Relaxed structures: Aea2 Si2CN4(100) on Fm-3m PbTe(100)

3 cells of Si2CN4(100) on 5 of PbTe(100), with [013] along [01-3]; the film is strained by +4.4% and +0.3% in the plane and −2.5% along its normal. The learned potential PET-MAD placed the film on the substrate, for up to three pairs of terminations. DFT then relaxed up to 6 Å on each side of the interface, with the rest of the substrate held and the rest of the film rigid, and the same atoms of each slab alone.

The interface (21 C, 84 N, 35 Pb, 42 Si and 35 Te atoms), relaxed in r2SCAN+rVV10:
217
Lattice="4.6017 9.2034 0 -9.2034 4.6017 0 0 0 53.76" pbc="T T F"
Te -2.306 2.303 7.289
Te -6.907 6.905 7.289
Te -2.306 6.905 7.289
Te 2.296 6.905 7.289
Te -2.306 11.506 7.289
Pb -0.006 0.011 7.438
Pb -4.607 4.613 7.438
Pb -0.006 4.613 7.438
Pb -4.607 9.214 7.438
Pb -0.006 9.214 7.438
Pb -2.298 2.302 10.411
Pb -6.9 6.903 10.411
Pb -2.298 6.903 10.411
Pb 2.304 6.903 10.411
Pb -2.298 11.505 10.411
Te -4.602 4.597 10.51
Te 0 4.597 10.51
Te -4.602 9.199 10.51
Te 0 9.199 10.51
Te -4.602 13.801 10.51
Pb 0 0 13.803
Te -2.301 2.301 13.803
Pb -4.602 4.602 13.803
Pb 0 4.602 13.803
Te -6.902 6.902 13.803
Te -2.301 6.902 13.803
Te 2.301 6.902 13.803
Pb -4.602 9.203 13.803
Pb 0 9.203 13.803
Te -2.301 11.504 13.803
Te 0 0 17.057
Pb -2.301 2.301 17.057
Te -4.602 4.602 17.057
Te 0 4.602 17.057
Pb -6.902 6.902 17.057
Pb -2.301 6.902 17.057
Pb 2.301 6.902 17.057
Te -4.602 9.203 17.057
Te 0 9.203 17.057
Pb -2.301 11.504 17.057
Pb 0 0 20.311
Te -2.301 2.301 20.311
Pb -4.602 4.602 20.311
Pb 0 4.602 20.311
Te -6.902 6.902 20.311
Te -2.301 6.902 20.311
Te 2.301 6.902 20.311
Pb -4.602 9.203 20.311
Pb 0 9.203 20.311
Te -2.301 11.504 20.311
Pb -6.865 6.874 23.43
Pb 2.217 6.891 23.444
Te 0.009 9.208 23.429
Te -4.616 4.624 23.564
Te 0.037 4.6 23.569
Te -4.625 9.212 23.645
Pb -2.256 11.523 23.621
Te -0.007 0.016 23.697
Pb -2.336 2.324 23.687
Pb -2.256 6.866 23.688
Pb -4.438 9.171 26.718
Te -2.386 11.546 26.736
Pb 0.011 0.091 26.795
Te -2.28 2.329 26.793
Te -2.284 6.912 26.8
Pb -0.087 9.324 26.778
Te -6.787 6.982 26.927
Pb -4.736 4.467 26.995
Pb 0.113 4.62 26.968
Te 2.166 7.102 27.003
N 1.401 4.752 29.118
N -0.027 9.357 29.118
N -5.94 4.765 29.189
Si -6.097 6.424 29.376
Si 1.731 6.368 29.452
N -4.614 7.259 29.768
C -3.463 7.569 30.001
C -4.87 12.03 30.113
N -3.783 12.574 30.087
N -0.784 3.282 30.202
N 3.227 6.906 30.164
Si -0.649 8.267 30.241
Si 0.184 10.624 30.18
N -2.997 2.299 30.308
C -1.872 2.771 30.257
Si 0.902 3.736 30.344
Si -6.676 3.757 30.306
N -2.33 7.93 30.264
N -7.373 6.882 30.489
N 0.346 6.9 30.477
N -1.262 11.471 30.596
N -0.251 9.41 31.701
N -6.562 4.594 31.857
N 1.106 4.603 31.856
Si -7.465 6.049 32.016
Si 0.187 6.063 32.005
Si -1.439 10.7 32.128
N 0.09 1.125 32.438
N -1.469 5.733 32.397
C -2.611 5.331 32.529
C -1.04 0.716 32.581
C -4.16 9.861 32.634
N -2.994 10.223 32.581
N -3.763 4.962 32.669
N -5.315 9.526 32.709
N 2.414 9.546 32.733
Si -5.313 4.257 32.999
Si -6.872 8.824 33.005
Si 0.875 8.864 33.004
N -6.703 7.117 33.169
N 0.94 7.143 33.164
N -0.577 11.744 33.204
N -5.964 4.822 34.504
N 1.705 4.823 34.504
N 0.171 9.424 34.504
Si -6.11 6.536 34.693
Si 1.559 6.536 34.693
Si 0.025 11.138 34.693
N -3 2.559 35.051
N -4.534 7.161 35.051
N 3.135 7.161 35.051
C -1.902 3.062 35.192
C -3.436 7.664 35.192
C -4.97 12.265 35.192
N -0.795 3.558 35.309
N -2.329 8.16 35.309
N -3.863 12.761 35.309
Si -6.777 3.78 35.644
Si 0.893 3.78 35.644
Si -0.641 8.382 35.644
N -7.383 6.922 35.829
N 0.286 6.922 35.829
N -1.248 11.524 35.829
N -6.625 4.616 37.165
N 1.044 4.616 37.165
N -0.49 9.217 37.165
Si -7.54 6.083 37.347
Si 0.129 6.083 37.347
Si -1.405 10.685 37.347
N -0.025 1.266 37.69
N -1.559 5.868 37.69
N -3.093 10.47 37.69
C -1.124 0.749 37.797
C -2.658 5.35 37.797
C -4.192 9.952 37.797
N -3.767 4.86 37.942
N -5.301 9.461 37.942
N 2.368 9.461 37.942
Si -5.347 4.236 38.297
Si -6.881 8.838 38.297
Si 0.789 8.838 38.297
N -6.729 7.124 38.487
N 0.941 7.124 38.487
N -0.593 11.726 38.487
N -5.964 4.822 39.812
N 1.705 4.823 39.812
N 0.171 9.424 39.812
Si -6.11 6.536 40.001
Si 1.559 6.536 40.001
Si 0.025 11.138 40.001
N -3 2.559 40.359
N -4.534 7.161 40.359
N 3.135 7.161 40.359
C -1.902 3.062 40.5
C -3.436 7.664 40.5
C -4.97 12.265 40.5
N -0.795 3.558 40.617
N -2.329 8.16 40.617
N -3.863 12.761 40.617
Si -6.777 3.78 40.952
Si 0.893 3.78 40.952
Si -0.641 8.382 40.952
N -7.383 6.922 41.137
N 0.286 6.922 41.137
N -1.248 11.524 41.137
N -6.607 4.628 42.467
N 1.063 4.628 42.467
N -0.471 9.229 42.467
Si -7.528 6.083 42.652
Si 0.141 6.083 42.652
Si -1.392 10.685 42.652
N 0.007 1.154 43.019
N -1.527 5.756 43.019
N -3.061 10.358 43.019
C -1.129 0.739 43.149
C -2.662 5.341 43.149
C -4.196 9.942 43.149
N -3.813 4.973 43.29
N -5.347 9.575 43.29
N 2.322 9.575 43.29
Si -5.346 4.255 43.616
Si -6.88 8.857 43.616
Si 0.789 8.857 43.616
N -6.758 7.136 43.802
N 0.912 7.136 43.802
N -0.622 11.738 43.802
N -6.06 4.812 45.131
N 1.609 4.812 45.131
N 0.076 9.414 45.131
Si -6.249 6.521 45.395
Si 1.42 6.521 45.395
Si -0.114 11.123 45.395
N -3.102 2.566 45.681
N -4.636 7.168 45.681
N 3.034 7.168 45.681
C -1.976 2.968 45.758
N -0.845 3.453 45.811
C -3.51 7.57 45.758
N -2.379 8.054 45.811
C -5.044 12.171 45.758
N -3.913 12.656 45.811
Si -6.843 3.475 45.884
Si 0.827 3.475 45.884
Si -0.707 8.077 45.884
N -7.456 6.891 46.489
N 0.214 6.891 46.489
N -1.32 11.493 46.489

The strained slab of Aea2 Si2CN4(100) alone (21 C, 84 N and 42 Si atoms), relaxed in r2SCAN+rVV10:
147
Lattice="4.6017 9.2034 0 -9.2034 4.6017 0 0 0 30.72" pbc="T T F"
N -5.893 4.848 6.685
N 1.776 4.848 6.685
N 0.242 9.45 6.685
N -2.946 2.71 7.342
Si -5.843 6.351 7.28
Si 1.826 6.351 7.28
N -4.48 7.312 7.342
N 3.19 7.312 7.342
Si 0.292 10.953 7.281
C -1.761 3.028 7.418
C -3.295 7.629 7.418
C -4.828 12.231 7.418
N -0.62 3.387 7.502
N -2.153 7.989 7.502
N -3.687 12.59 7.502
Si -6.613 3.828 7.789
Si 1.056 3.828 7.789
Si -0.478 8.43 7.789
N -7.261 6.953 8.058
N 0.408 6.953 8.058
N -1.126 11.555 8.059
N -6.575 4.626 9.38
N 1.094 4.626 9.38
N -0.44 9.228 9.38
Si -7.514 6.074 9.565
Si 0.156 6.075 9.565
Si -1.378 10.676 9.566
N 0.027 1.142 9.888
N -1.507 5.744 9.888
N -3.041 10.346 9.888
C -1.111 0.734 10.039
C -2.646 5.335 10.039
C -4.18 9.937 10.039
N -3.795 4.964 10.187
N -5.329 9.566 10.187
N 2.341 9.566 10.186
Si -5.338 4.244 10.535
Si -6.872 8.846 10.535
Si 0.798 8.846 10.535
N -6.733 7.129 10.721
N 0.937 7.129 10.721
N -0.597 11.73 10.721
N -5.972 4.824 12.044
N 1.697 4.824 12.044
N 0.163 9.425 12.044
Si -6.118 6.537 12.234
Si 1.551 6.537 12.234
Si 0.018 11.139 12.234
N -3.008 2.56 12.592
N -4.542 7.162 12.592
N 3.127 7.162 12.592
C -1.91 3.063 12.733
C -3.444 7.665 12.733
C -4.978 12.267 12.733
N -0.803 3.559 12.85
N -2.337 8.161 12.85
N -3.871 12.763 12.85
Si -6.785 3.781 13.185
Si 0.885 3.781 13.185
Si -0.649 8.383 13.185
N -7.391 6.924 13.37
N 0.278 6.924 13.37
N -1.256 11.525 13.37
N -6.633 4.617 14.706
N 1.036 4.617 14.706
N -0.498 9.219 14.706
Si -7.548 6.084 14.888
Si 0.121 6.084 14.888
Si -1.413 10.686 14.888
N -0.033 1.268 15.231
N -1.567 5.869 15.231
N -3.101 10.471 15.231
C -1.132 0.75 15.338
C -2.666 5.351 15.338
C -4.199 9.953 15.338
N -3.775 4.861 15.483
N -5.309 9.463 15.483
N 2.36 9.463 15.483
Si -5.355 4.237 15.838
Si -6.889 8.839 15.838
Si 0.781 8.839 15.838
N -6.737 7.125 16.028
N 0.933 7.125 16.028
N -0.601 11.727 16.028
N -5.972 4.824 17.352
N 1.697 4.824 17.352
N 0.163 9.425 17.352
Si -6.118 6.537 17.542
Si 1.551 6.537 17.542
Si 0.018 11.139 17.542
N -3.008 2.56 17.9
N -4.542 7.162 17.9
N 3.127 7.162 17.9
C -1.91 3.063 18.041
C -3.444 7.665 18.041
C -4.978 12.267 18.041
N -0.803 3.559 18.158
N -2.337 8.161 18.158
N -3.871 12.763 18.158
Si -6.785 3.781 18.493
Si 0.885 3.781 18.493
Si -0.649 8.383 18.493
N -7.391 6.924 18.678
N 0.278 6.924 18.678
N -1.256 11.525 18.678
N -6.615 4.629 20.008
N 1.055 4.629 20.008
N -0.479 9.231 20.008
Si -7.536 6.084 20.194
Si 0.134 6.084 20.194
Si -1.4 10.686 20.194
N -0.001 1.155 20.56
N -1.535 5.757 20.56
N -3.069 10.359 20.56
C -1.136 0.74 20.69
C -2.67 5.342 20.69
C -4.204 9.943 20.69
N -3.821 4.975 20.831
N -5.355 9.576 20.831
N 2.314 9.576 20.831
Si -5.354 4.257 21.157
Si -6.888 8.858 21.157
Si 0.781 8.858 21.157
N -6.765 7.137 21.343
N 0.904 7.137 21.343
N -0.63 11.739 21.343
N -6.068 4.813 22.672
N 1.602 4.813 22.672
N 0.068 9.415 22.672
Si -6.257 6.522 22.936
Si 1.412 6.522 22.936
Si -0.122 11.124 22.936
N -3.11 2.567 23.221
N -4.644 7.169 23.221
N 3.026 7.169 23.221
C -1.984 2.969 23.299
C -3.518 7.571 23.299
C -5.052 12.173 23.299
Si -6.851 3.476 23.425
N -0.853 3.454 23.352
Si 0.819 3.477 23.425
N -2.387 8.055 23.352
Si -0.715 8.078 23.425
N -3.921 12.657 23.352
N -7.464 6.892 24.03
N 0.206 6.892 24.03
N -1.328 11.494 24.03
